Relaxed structures from a DFT study of the reaction Si-CH3 + NH3 → Si-NH2 + CH4 of one molecule with one Si-CH3 bond in porous organosilicate glass (SiCOH) with two methyl groups to three Si (modelled as Si27C18O45H54)

They can include metastable forms, forms that only their symmetry keeps from distorting, and reference structures, such as a clean host or a free molecule. Many lattices were held, and may come from another functional. Learned potentials proposed many of the starting structures, and made any amorphous part.

A cell of the film with the gas or its products, at a minimum along the reaction's path (18 C, 57 H, 1 N, 45 O and 27 Si atoms), relaxed in r2SCAN+rVV10:
148
Lattice="13.2797 -0.2623 0.3669 -0.2554 13.3476 0.0317 0.3638 0.0324 12.6453" pbc="T T T"
Si 6.682 3.284 0.209
O 10.173 1.577 0.35
O 8.276 3.398 0.439
O 3.444 0.434 0.492
O 4.207 6.503 0.541
O 5.084 8.968 0.548
Si 3.753 8.049 0.643
O 6.748 10.974 0.699
Si 12.008 4.704 0.891
Si 12.134 12.355 1.004
O 11.71 8.363 1.134
Si 7.46 12.365 1.07
Si 9.561 2.793 1.213
H 1.4 2.481 1.278
O 10.672 3.933 1.397
O 6.592 0.085 1.502
O 5.998 2.64 1.527
H 0.648 6.006 1.634
H 12.548 1.339 1.665
H 2.926 3.261 1.698
O 12.092 10.914 1.73
Si 3.088 0.856 2.017
C 2.224 2.474 1.997
O 2.993 8.257 2.041
O 0.608 9.339 2.023
C 12.407 0.384 2.182
Si 12.318 9.399 2.213
C 13.013 5.24 2.334
O 8.521 12.126 2.259
Si 6.002 1.287 2.412
H 0.026 4.648 2.585
H 11.447 0.431 2.706
O 9.138 2.248 2.667
O 1.973 13.037 2.779
H 13.207 0.255 2.915
O 4.492 0.959 2.855
Si 1.923 9.084 2.939
H 1.828 2.731 2.984
H 12.445 5.94 2.957
O 2.597 10.516 3.32
O 11.556 9.17 3.622
O 6.887 1.466 3.752
Si 8.643 12.05 3.887
Si 8.486 1.68 4.038
Si 2.099 11.923 3.962
H 1.119 7.135 4.198
O 9.959 11.183 4.22
H 6.977 10.286 4.314
H 6.245 11.894 4.337
O 9.138 0.23 4.383
C 1.507 8.126 4.453
O 0.596 11.699 4.54
C 7.129 11.321 4.635
H 11.793 0.039 4.812
H 8.882 8.246 4.779
Si 10.714 9.876 4.819
H 4.279 12.475 4.949
H 0.743 8.652 5.036
H 2.389 7.993 5.087
H 8.331 3.829 5.195
C 3.245 12.452 5.299
C 8.749 2.845 5.427
C 9.545 8.657 5.546
H 3.256 0.11 5.623
H 9.817 2.967 5.63
H 7.195 11.346 5.728
C 12.164 -0.072 5.831
H 12.834 0.769 6.047
H 10.091 7.825 6
O 11.734 10.406 5.978
Si 12.77 11.664 6.073
H 3.178 11.764 6.148
H 8.272 2.473 6.338
H 8.926 9.121 6.32
H 11.305 -0.007 6.505
O 0.219 11.845 7.165
H 1.874 1.327 7.353
H 11.665 2.824 7.805
H 10.21 11.09 7.824
H 10.222 1.801 7.88
H 3.051 3.835 7.958
H 2.977 0.158 8.108
C 2.019 0.674 8.222
H 6.194 0.809 8.194
N 9.399 11.585 8.198
H 4.508 4.714 8.428
Si 0.368 12.838 8.444
H 7.025 2.341 8.518
C 10.939 2.367 8.485
H 0.372 4.692 8.53
H 8.8 10.874 8.617
C 3.485 4.476 8.734
H 2.916 5.41 8.754
O 12.495 0.031 8.926
C 6.774 1.362 8.94
H 1.217 9.031 8.865
H 10.389 3.167 8.991
H 9.744 12.148 8.975
H 7.711 0.821 9.112
H 2.088 1.3 9.116
H 2.414 7.744 9.107
H 2.914 9.441 9.133
C 2.116 8.749 9.424
Si 11.731 1.234 9.696
H 6.223 5.966 9.807
O 0.584 11.91 9.76
C 13.341 4.682 9.916
H 12.275 4.93 9.896
H 0.598 5.847 9.86
H 4.979 7.189 10.124
H 11.471 7.751 10.105
H 5.521 9.805 10.138
O 4.413 2.301 10.278
H 6.572 11.223 10.327
Si 3.463 3.612 10.367
Si 5.843 1.559 10.51
O 10.546 0.556 10.594
C 5.786 6.607 10.58
H 7.212 9.598 10.629
O 12.802 1.98 10.667
O 1.954 3.145 10.745
Si 0.378 3.559 10.729
C 6.33 10.237 10.736
H 6.562 7.302 10.909
H 11.663 9.341 10.867
C 11.343 8.307 11.04
O 2.807 12.454 11.036
O 5.505 0.097 11.142
Si 1.813 8.826 11.24
Si 1.308 11.86 11.201
H 10.277 8.325 11.287
O 6.753 2.409 11.554
O 4.021 4.571 11.554
O 0.635 7.798 11.681
O 1.345 10.319 11.681
Si 5.189 5.606 12.01
O 3.174 8.435 12.022
Si 4.041 12.791 12.029
Si 10.353 0.235 12.166
O 0.53 12.724 12.315
Si 12.319 7.56 12.408
O 8.609 12.982 12.421
Si 5.853 10.413 12.508
O 13.23 3.716 12.602
O 6.444 4.79 12.637
O 11.887 6.012 12.646
O 4.575 11.411 12.677
O 11.192 12.503 12.678

A cell of the film with the gas or its products, at a minimum along the reaction's path (18 C, 57 H, 1 N, 45 O and 27 Si atoms), relaxed in r2SCAN+rVV10:
148
Lattice="13.2797 -0.2623 0.3669 -0.2554 13.3476 0.0317 0.3638 0.0324 12.6453" pbc="T T T"
Si 6.696 3.285 0.263
O 10.173 1.542 0.373
O 3.398 0.462 0.489
O 8.29 3.371 0.505
O 4.244 6.502 0.563
O 5.067 8.988 0.607
Si 3.758 8.036 0.673
O 6.734 10.993 0.7
Si 12.033 4.629 0.969
Si 12.104 12.3 0.979
Si 7.448 12.39 1.042
O 11.729 8.272 1.222
Si 9.571 2.739 1.265
H 1.355 2.48 1.359
O 6.589 0.119 1.475
O 10.693 3.864 1.476
O 5.99 2.669 1.584
H 12.539 1.274 1.664
H 0.671 5.927 1.72
O 12.043 10.851 1.691
H 2.887 3.26 1.756
Si 3.066 0.85 2.029
O 0.625 9.366 2.042
C 2.196 2.464 2.057
O 2.976 8.209 2.064
C 12.388 0.316 2.172
Si 12.324 9.37 2.247
O 8.528 12.178 2.224
Si 5.988 1.287 2.423
C 13.03 5.169 2.415
H 11.429 0.367 2.696
O 9.144 2.163 2.708
H 0.033 4.582 2.678
O 1.972 13.01 2.779
H 13.187 0.17 2.902
O 4.48 0.942 2.851
H 12.459 5.878 3.025
Si 1.934 9.075 2.957
H 1.823 2.701 3.059
O 2.648 10.495 3.32
O 11.593 9.177 3.677
O 6.864 1.429 3.774
Si 8.596 11.996 3.846
Si 2.123 11.894 3.958
Si 8.462 1.615 4.072
H 6.945 10.196 4.075
H 1.075 7.164 4.237
O 9.916 11.139 4.182
H 6.18 11.782 4.189
O 9.07 0.148 4.445
C 1.503 8.141 4.482
C 7.064 11.206 4.483
O 0.621 11.629 4.526
H 11.752 0.041 4.822
Si 10.711 9.886 4.843
H 8.914 8.22 4.871
H 4.28 12.52 4.963
H 2.391 7.977 5.101
H 0.769 8.696 5.074
H 8.314 3.759 5.235
C 3.246 12.449 5.306
C 8.74 2.777 5.461
H 3.213 0.089 5.644
H 9.81 2.906 5.649
C 9.582 8.664 5.616
H 7.089 11.144 5.575
H 13.089 0.786 5.712
C 12.316 0.009 5.755
O 11.698 10.506 5.988
Si 12.811 11.694 6.05
H 10.152 7.854 6.082
H 3.204 11.746 6.145
H 8.275 2.407 6.38
H 8.972 9.143 6.389
H 11.634 0.257 6.572
H 9.006 12.79 6.882
O 0.258 11.88 7.14
H 1.905 1.35 7.403
H 9.978 11.586 7.397
N 9.041 11.976 7.497
H 11.766 2.835 7.831
H 10.281 1.874 7.897
H 3.053 3.844 8
H 3.005 0.164 8.135
C 2.048 0.678 8.257
H 6.336 0.721 8.283
Si 0.395 12.838 8.446
C 11.022 2.402 8.507
H 4.499 4.745 8.463
H 8.981 12.324 8.453
H 7.059 2.317 8.568
H 0.382 4.692 8.618
C 3.482 4.487 8.776
H 2.897 5.411 8.807
O 12.52 0.024 8.939
H 1.193 8.911 8.892
C 6.849 1.343 9.023
H 10.504 3.22 9.019
H 2.416 7.653 9.148
H 2.884 9.359 9.131
H 2.115 1.284 9.165
H 7.809 0.875 9.267
C 2.102 8.658 9.447
Si 11.767 1.231 9.714
O 0.605 11.878 9.739
H 6.286 5.938 9.845
C 13.359 4.665 10.01
H 12.292 4.912 10.002
H 0.616 5.826 9.965
H 5.02 7.151 10.115
H 11.469 7.68 10.188
H 5.409 9.78 10.201
O 4.449 2.308 10.278
H 6.447 11.212 10.319
Si 3.49 3.61 10.401
O 10.551 0.584 10.59
Si 5.861 1.552 10.558
C 5.827 6.59 10.597
H 7.121 9.608 10.621
O 12.845 1.945 10.704
O 1.99 3.129 10.801
Si 0.409 3.522 10.795
C 6.234 10.233 10.76
H 6.589 7.304 10.92
H 11.61 9.267 10.965
C 11.329 8.221 11.129
O 2.801 12.428 11.053
O 5.49 0.093 11.177
Si 1.306 11.82 11.192
Si 1.815 8.776 11.263
H 10.264 8.198 11.382
O 6.754 2.396 11.62
O 4.065 4.558 11.589
O 0.647 7.754 11.742
O 1.343 10.278 11.665
Si 5.228 5.604 12.034
O 3.186 8.416 12.043
Si 4.018 12.794 12.057
Si 10.346 0.224 12.151
O 0.506 12.67 12.3
O 8.59 12.988 12.381
Si 12.334 7.489 12.483
Si 5.818 10.426 12.543
O 11.169 12.469 12.646
O 13.254 3.639 12.68
O 6.488 4.798 12.666
O 11.922 5.934 12.717
O 4.55 11.434 12.746

A cell of the film with the gas or its products, at a minimum along the reaction's path (18 C, 57 H, 1 N, 45 O and 27 Si atoms), relaxed in r2SCAN+rVV10:
148
Lattice="13.2797 -0.2623 0.3669 -0.2554 13.3476 0.0317 0.3638 0.0324 12.6453" pbc="T T T"
Si 6.558 3.138 0.309
O 10.05 1.43 0.41
O 3.33 0.303 0.529
O 8.156 3.258 0.509
O 4.067 6.371 0.581
O 4.953 8.834 0.626
Si 3.619 7.917 0.704
O 6.63 10.827 0.736
Si 11.911 4.515 0.985
Si 7.348 12.214 1.107
Si 12.012 12.199 1.087
O 11.586 8.203 1.159
H 1.296 2.322 1.313
Si 9.438 2.638 1.28
O 6.482 -0.065 1.543
O 10.557 3.767 1.484
O 5.905 2.494 1.643
H 0.553 5.794 1.748
H 12.409 1.166 1.834
H 2.798 3.111 1.795
O 11.959 10.745 1.788
Si 2.967 0.696 2.062
C 2.097 2.31 2.057
O 2.861 8.097 2.106
O 0.476 9.171 2.071
C 12.265 0.191 2.31
Si 12.185 9.225 2.254
O 8.413 11.972 2.297
C 12.909 5.037 2.437
Si 5.887 1.112 2.481
O 9.001 2.076 2.725
H 11.291 0.213 2.813
O 1.853 12.863 2.799
O 4.373 0.783 2.905
H 1.665 2.539 3.036
Si 1.784 8.919 2.999
H 13.048 0.042 3.058
H 13.186 4.18 3.059
H 12.341 5.743 3.054
O 2.455 10.351 3.383
O 11.41 8.976 3.652
O 6.775 1.242 3.829
Si 8.533 11.874 3.921
Si 1.953 11.768 4.001
Si 8.371 1.491 4.098
H 0.975 6.968 4.256
H 6.833 10.137 4.275
O 9.833 10.995 4.279
H 6.125 11.753 4.338
O 9.056 0.048 4.438
C 1.361 7.961 4.511
C 6.994 11.158 4.636
O 0.443 11.549 4.56
H 8.734 8.091 4.874
Si 10.602 9.685 4.87
H 4.125 12.319 5.004
H 11.575 -0.167 5.082
H 2.241 7.829 5.148
H 0.594 8.487 5.09
H 0.128 2.446 5.27
H 1.462 3.641 5.281
H 8.177 3.628 5.261
C 3.087 12.306 5.345
C 8.627 2.657 5.488
C 9.439 8.475 5.618
H 3.097 -0.031 5.654
H 9.694 2.813 5.674
C 0.496 3.374 5.713
H 7.024 11.136 5.73
H 13.065 3.92 5.901
N 11.895 13.015 5.933
H 9.991 7.623 6.027
O 11.646 10.209 6.003
Si 12.64 11.498 6.114
H 3.009 11.628 6.201
H 8.172 2.275 6.406
H 8.868 8.927 6.434
H 11.69 0.039 6.726
H 0.615 3.227 6.789
O 0.07 11.717 7.211
H 1.805 1.132 7.324
H 11.508 2.769 7.914
H 10.069 1.74 7.971
H 2.94 3.696 8.004
H 2.862 -0.009 8.184
C 1.913 0.531 8.233
H 6.17 0.688 8.275
H 4.368 4.617 8.484
Si 0.234 12.735 8.471
H 6.986 2.221 8.634
C 10.793 2.285 8.585
H 0.251 4.599 8.643
C 3.351 4.346 8.784
H 2.752 5.262 8.804
O 12.368 -0.043 8.903
H 1.126 8.863 8.897
C 6.719 1.241 9.044
H 1.965 1.205 9.094
H 10.242 3.062 9.124
H 2.345 7.603 9.168
H 2.809 9.31 9.191
H 7.649 0.704 9.264
C 2.021 8.603 9.473
Si 11.609 1.116 9.749
O 0.414 11.848 9.822
H 6.207 5.776 9.922
C 13.219 4.555 10.036
H 12.15 4.792 10.024
H 0.467 5.717 10.005
H 4.945 7.004 10.148
H 11.371 7.49 10.146
H 5.35 9.621 10.214
O 4.312 2.174 10.307
Si 3.35 3.476 10.413
H 6.388 11.053 10.356
Si 5.728 1.424 10.58
O 10.45 0.415 10.653
O 12.702 1.832 10.717
C 5.73 6.435 10.657
H 7.057 9.444 10.661
O 1.849 2.996 10.806
Si 0.272 3.404 10.81
C 6.168 10.07 10.786
H 11.474 9.099 10.882
H 6.489 7.14 11.007
C 11.209 8.053 11.07
O 2.668 12.305 11.088
O 5.367 -0.05 11.171
H 10.143 8.016 11.311
Si 1.687 8.694 11.283
Si 1.158 11.738 11.25
O 3.911 4.431 11.601
O 6.606 2.255 11.665
O 0.527 7.646 11.723
O 1.176 10.184 11.689
Si 5.075 5.46 12.078
O 3.044 8.339 12.091
Si 3.911 12.647 12.071
Si 10.246 0.089 12.22
O 0.413 12.581 12.405
Si 12.211 7.374 12.453
O 8.499 12.834 12.464
Si 5.722 10.267 12.561
O 13.124 3.517 12.698
O 6.305 4.639 12.749
O 11.813 5.824 12.732
O 4.452 11.276 12.73
O 11.08 12.363 12.751

A cell of the film after the reaction, with the volatile product taken out (17 C, 53 H, 1 N, 45 O and 27 Si atoms), relaxed in r2SCAN+rVV10:
143
Lattice="13.2797 -0.2623 0.3669 -0.2554 13.3476 0.0317 0.3638 0.0324 12.6453" pbc="T T T"
Si 6.573 3.144 0.307
O 10.053 1.419 0.446
O 3.323 0.325 0.547
O 8.17 3.258 0.519
O 4.084 6.361 0.595
O 4.936 8.837 0.641
Si 3.616 7.9 0.71
O 6.621 10.829 0.744
Si 11.917 4.526 0.949
Si 7.333 12.22 1.113
Si 12.003 12.182 1.067
O 11.577 8.172 1.157
Si 9.452 2.647 1.296
H 1.267 2.332 1.374
O 6.465 -0.061 1.546
O 10.575 3.776 1.475
O 5.906 2.504 1.637
H 0.566 5.836 1.667
H 12.409 1.141 1.836
H 2.781 3.126 1.81
O 11.948 10.721 1.751
Si 2.966 0.714 2.083
C 2.09 2.325 2.095
O 2.846 8.076 2.107
O 0.464 9.155 2.063
Si 12.174 9.209 2.241
C 12.265 0.162 2.303
O 8.398 11.985 2.305
C 12.927 5.085 2.379
Si 5.886 1.126 2.482
H 11.295 0.182 2.813
O 9.02 2.119 2.754
O 1.858 12.875 2.816
O 4.374 0.806 2.92
H 13.054 0.003 3.042
H 13.214 4.243 3.017
H 12.364 5.803 2.986
Si 1.773 8.914 2.991
H 1.687 2.555 3.086
O 2.447 10.35 3.355
O 11.399 8.979 3.642
O 6.783 1.256 3.824
Si 8.538 11.895 3.927
Si 1.954 11.759 3.998
Si 8.374 1.512 4.109
H 0.945 6.991 4.272
H 6.839 10.161 4.321
O 9.843 11.014 4.266
O 9.068 0.07 4.439
H 6.139 11.782 4.385
C 1.354 7.976 4.517
O 0.444 11.538 4.558
C 7.011 11.185 4.67
H 8.715 8.117 4.848
Si 10.595 9.696 4.858
H 4.131 12.277 5.005
H 11.639 -0.139 5.072
H 2.241 7.83 5.141
H 0.606 8.52 5.104
H 8.131 3.628 5.297
C 3.094 12.268 5.348
C 8.601 2.664 5.515
C 9.417 8.495 5.598
H 9.663 2.841 5.707
H 2.858 13.275 5.705
H 7.062 11.172 5.764
N 11.919 13.018 5.945
H 9.96 7.638 6.009
O 11.638 10.21 5.996
Si 12.644 11.488 6.113
H 3.012 11.576 6.193
H 8.15 2.262 6.426
H 8.844 8.949 6.411
H 11.673 0.018 6.724
O 0.072 11.691 7.211
H 1.682 1.188 7.341
H 11.599 2.689 7.877
H 10.111 1.731 7.955
H 2.931 3.71 8.027
H 2.823 0.054 8.098
C 1.859 0.556 8.218
H 6.185 0.641 8.298
H 4.382 4.6 8.494
Si 0.226 12.706 8.474
H 7.007 2.175 8.639
C 10.857 2.259 8.558
H 0.26 4.514 8.604
C 3.364 4.347 8.806
H 2.785 5.274 8.842
O 12.338 -0.116 8.946
H 1.138 8.876 8.895
H 1.932 1.195 9.103
C 6.736 1.201 9.06
H 10.343 3.078 9.07
H 2.357 7.614 9.156
H 2.82 9.322 9.192
H 7.663 0.664 9.287
C 2.032 8.612 9.469
Si 11.617 1.089 9.758
O 0.458 11.81 9.809
H 0.509 5.668 9.932
H 6.13 5.794 9.881
C 13.245 4.505 9.994
H 12.18 4.759 9.989
H 11.341 7.536 10.131
H 4.888 7.022 10.183
H 5.307 9.632 10.236
O 4.332 2.164 10.305
Si 3.367 3.462 10.427
H 6.353 11.06 10.369
Si 5.746 1.413 10.592
C 5.691 6.441 10.648
O 10.427 0.45 10.668
O 12.725 1.794 10.719
H 7.016 9.447 10.669
O 1.867 2.974 10.815
Si 0.288 3.376 10.798
C 6.132 10.078 10.801
H 11.465 9.131 10.894
H 6.468 7.139 10.975
C 11.193 8.084 11.067
O 2.679 12.322 11.104
O 5.38 -0.048 11.209
H 10.128 8.054 11.317
Si 1.694 8.687 11.279
Si 1.178 11.73 11.251
O 3.927 4.407 11.624
O 6.626 2.261 11.662
O 0.513 7.652 11.696
O 1.211 10.18 11.704
Si 5.083 5.454 12.081
O 3.04 8.298 12.088
Si 3.911 12.661 12.099
Si 10.233 0.096 12.231
Si 12.199 7.374 12.431
O 0.403 12.573 12.386
O 8.488 12.841 12.471
Si 5.702 10.273 12.581
O 13.127 3.515 12.674
O 6.333 4.648 12.734
O 11.804 5.817 12.678
O 11.07 12.359 12.734
O 4.438 11.287 12.767

A cell of the film after the reaction, with the volatile product taken out (17 C, 53 H, 1 N, 45 O and 27 Si atoms), relaxed in r2SCAN+rVV10:
143
Lattice="13.2797 -0.2623 0.3669 -0.2554 13.3476 0.0317 0.3638 0.0324 12.6453" pbc="T T T"
Si 6.562 3.153 0.33
O 10.038 1.432 0.457
O 8.159 3.275 0.537
O 3.315 0.342 0.552
O 4.078 6.38 0.594
Si 3.606 7.917 0.711
O 4.925 8.857 0.652
O 6.615 10.845 0.735
Si 11.911 4.53 0.954
Si 7.332 12.233 1.104
Si 11.986 12.193 1.06
O 11.573 8.176 1.162
Si 9.441 2.66 1.31
H 1.26 2.334 1.397
O 10.569 3.785 1.485
O 6.467 -0.051 1.553
O 5.898 2.509 1.659
H 0.561 5.842 1.67
O 11.917 10.73 1.739
H 12.396 1.147 1.842
H 2.758 3.133 1.881
Si 2.959 0.711 2.093
C 2.072 2.315 2.131
O 2.827 8.083 2.104
O 0.458 9.192 2.058
Si 12.164 9.224 2.238
C 12.249 0.166 2.304
O 8.408 11.996 2.286
C 12.925 5.086 2.382
Si 5.881 1.127 2.496
H 11.28 0.185 2.815
O 9.009 2.131 2.769
O 1.858 12.861 2.814
O 4.369 0.799 2.929
H 13.039 -0.001 3.04
H 13.217 4.243 3.016
H 12.361 5.8 2.993
Si 1.758 8.921 2.993
H 1.65 2.511 3.122
O 2.446 10.343 3.382
O 11.398 8.989 3.643
O 6.774 1.256 3.839
Si 8.528 11.893 3.91
Si 1.952 11.758 4.009
Si 8.366 1.51 4.12
H 0.914 6.986 4.248
H 6.832 10.151 4.24
O 9.827 11.011 4.263
H 6.12 11.765 4.319
O 9.055 0.063 4.436
C 1.318 7.97 4.504
C 6.989 11.168 4.614
O 0.439 11.546 4.565
H 8.72 8.107 4.847
Si 10.588 9.699 4.858
H 4.127 12.263 5.031
H 11.654 -0.124 5.059
H 2.196 7.822 5.14
H 0.562 8.509 5.084
H 8.118 3.614 5.328
C 3.086 12.279 5.36
C 8.596 2.651 5.534
C 9.419 8.489 5.597
H 9.658 2.833 5.724
H 7.015 11.132 5.707
H 2.861 13.297 5.691
N 11.914 13.028 5.943
H 9.968 7.637 6.009
O 11.626 10.22 5.997
Si 12.635 11.497 6.117
H 2.982 11.608 6.22
H 8.152 2.237 6.444
H 8.841 8.94 6.41
H 11.648 0.022 6.712
O 0.056 11.697 7.217
H 1.685 1.18 7.329
H 10.107 1.74 7.943
H 11.6 2.687 7.852
H 2.949 3.713 8.019
H 2.811 0.055 8.121
C 1.847 0.562 8.22
H 6.19 0.699 8.298
C 10.856 2.271 8.539
H 4.395 4.606 8.497
Si 0.212 12.716 8.478
H 0.273 4.548 8.612
H 7 2.231 8.671
C 3.373 4.354 8.799
H 2.794 5.282 8.824
H 1.121 8.891 8.897
O 12.323 -0.109 8.953
H 10.346 3.1 9.039
H 1.91 1.216 9.095
C 6.734 1.248 9.073
H 2.339 7.627 9.153
H 2.806 9.333 9.187
H 7.664 0.713 9.293
C 2.018 8.625 9.467
Si 11.609 1.11 9.751
O 0.448 11.821 9.813
H 6.218 5.775 9.936
C 13.242 4.531 10
H 12.176 4.779 9.982
H 0.498 5.694 9.951
H 11.343 7.538 10.134
H 4.955 7.002 10.15
H 5.279 9.628 10.247
O 4.325 2.18 10.32
Si 3.363 3.482 10.426
H 6.316 11.064 10.359
Si 5.739 1.432 10.605
O 10.413 0.489 10.666
O 12.723 1.815 10.705
C 5.739 6.437 10.664
H 6.992 9.459 10.666
O 1.861 2.997 10.813
Si 0.282 3.395 10.797
C 6.105 10.085 10.801
H 11.447 9.133 10.899
H 6.497 7.146 11.011
C 11.186 8.083 11.07
O 2.671 12.337 11.108
O 5.373 -0.034 11.211
H 10.12 8.04 11.316
Si 1.688 8.7 11.279
Si 1.171 11.742 11.254
O 3.921 4.436 11.616
O 6.617 2.272 11.683
O 0.51 7.664 11.702
O 1.207 10.193 11.706
Si 5.084 5.468 12.089
O 3.039 8.316 12.083
Si 3.903 12.678 12.103
Si 10.222 0.119 12.225
Si 12.196 7.38 12.435
O 0.393 12.582 12.389
O 8.476 12.86 12.459
Si 5.689 10.289 12.583
O 13.116 3.519 12.675
O 11.802 5.823 12.683
O 11.062 12.381 12.717
O 6.316 4.655 12.764
O 4.429 11.306 12.775

A cell of the film with the gas or its products, at a minimum along the reaction's path (18 C, 57 H, 1 N, 45 O and 27 Si atoms), relaxed in r2SCAN+rVV10:
148
Lattice="12.8993 0.5674 -0.1927 0.5635 13.8189 0.6323 -0.2116 0.6282 13.1266" pbc="T T T"
Si 7.688 0.569 0.395
H 8.506 2.871 0.426
O 10.454 6.838 0.506
O 0.698 2.773 0.562
H 4.16 1.127 0.818
C 7.82 2.282 1.042
O 0.979 12.425 1.026
H 6.849 2.786 1.055
O 9.677 13.602 1.143
O 7.618 11.009 1.195
H 4.586 11.694 1.207
O 2.269 5.841 1.363
O 11.137 11.429 1.36
O 12.679 6.65 1.933
O 7.151 13.529 1.878
Si 0.422 2.22 2.046
Si 11.053 6.782 2.015
O 0.705 0.639 2.074
H 8.213 2.286 2.066
H 1.317 8.772 2.123
Si 10.637 12.768 2.13
C 4.997 11.672 2.219
Si 6.808 11.969 2.238
O 11.79 3.125 2.282
Si 0.655 12.964 2.52
O 11.938 13.654 2.482
Si 1.322 6.369 2.582
H 10.979 9.165 2.631
O 10.489 5.415 2.709
H 4.764 10.702 2.671
H 4.49 12.447 2.805
C 1.584 8.141 2.976
C 10.522 8.239 2.993
H 9.434 8.357 2.951
O 1.417 2.932 3.11
H 2.626 8.339 3.247
H 6.075 1.499 3.287
Si 11.18 4.137 3.405
O 9.886 12.4 3.506
H 0.893 10.84 3.691
H 2.42 11.729 3.713
O 7.371 11.653 3.733
H 0.958 8.431 3.826
C 1.335 11.835 3.796
O 1.671 5.457 3.892
H 10.807 8.104 4.042
H 5.011 0.469 4.247
C 5.73 1.295 4.304
O 10.084 3.383 4.288
Si 1.137 3.994 4.317
O 12.421 4.627 4.343
Si 8.712 12.021 4.581
H 5.197 2.178 4.672
H 1.1 12.206 4.799
H 11.147 14.104 4.774
H 1.985 0.534 5.031
H 9.416 9.715 5.045
H 11.907 0.967 5.109
Si 7.127 0.842 5.411
O 8.264 2 5.44
Si 9.861 2.255 5.44
O 8.404 13.288 5.543
C 9.245 10.617 5.635
O 1.856 3.507 5.668
C 11.401 14.55 5.737
C 2.307 0.709 6.064
H 3.399 0.753 6.079
H 10.174 10.862 6.159
H 8.482 10.397 6.387
H 11.225 13.802 6.518
Si 1.591 2.272 6.715
O 6.614 0.657 6.945
O -0.014 2.1 6.901
O 10.292 2.876 6.885
H 11.838 5.592 6.919
H 2.557 13.674 7.306
Si 11.684 3.262 7.637
H 7.269 3.708 7.746
C 11.84 5.077 7.885
O 4.712 2.083 8.097
O 2.186 2.715 8.152
Si 6.244 1.536 8.266
H 12.774 5.315 8.404
H 11.011 5.472 8.481
H 8.395 2.664 8.638
C 7.353 2.974 8.554
H 11.679 12.243 8.641
H 0.552 11.634 8.769
H 4.084 4.989 9.039
O 11.703 2.464 9.057
Si 3.515 2.604 9.072
C 12.591 12.572 9.145
H 9.223 13.57 9.135
H 12.626 13.666 9.135
H 10.512 14.549 9.414
H 7.069 3.465 9.493
C 3.889 4.243 9.816
N 9.727 14.079 9.861
O 6.79 14.316 10.139
O 3.233 1.501 10.231
H 9.449 6.099 10.197
H 3.039 4.585 10.415
H 4.767 4.203 10.47
H 10.113 13.382 10.497
Si 11.982 2.562 10.652
O 12.883 10.273 10.757
Si 12.723 11.899 10.845
H 8.597 7.419 11.011
O 0.043 3.301 11.116
H 3.705 7.059 11.136
C 9.191 6.515 11.175
H 7.023 9.497 11.225
O -0.116 0.663 11.293
H 9.756 1.824 11.312
H 9.854 3.59 11.3
O 11.588 8.043 11.417
C 10.394 2.676 11.569
Si 3.519 0.863 11.694
H 8.56 5.789 11.698
Si 6.887 13.88 11.668
O 1.122 11.956 11.8
O 11.41 12.188 11.815
O 7.647 12.461 11.805
O 7.059 1.197 11.945
Si 12.601 9.194 11.933
O 1.317 5.374 12.161
C 3.709 6.919 12.22
Si 10.68 6.909 12.17
O 5.379 13.696 12.248
C 6.787 9.773 12.257
H 5.725 10.035 12.297
Si 0.135 4.294 12.389
O 11.611 5.593 12.404
H 4.345 6.059 12.448
O 1.093 7.984 12.602
H 10.549 2.679 12.654
H 4.636 2.8 12.694
H 4.158 7.805 12.678
Si 1.298 13.325 12.653
O 2.851 13.714 12.73
O 9.384 10.767 12.787
Si 7.812 11.192 12.81
Si 2.017 6.668 12.875
H 6.951 8.897 12.893
C 3.767 2.184 12.954
H 2.895 2.841 13.021
Si 10.885 11.279 13.073
O 11.903 10.009 13.171
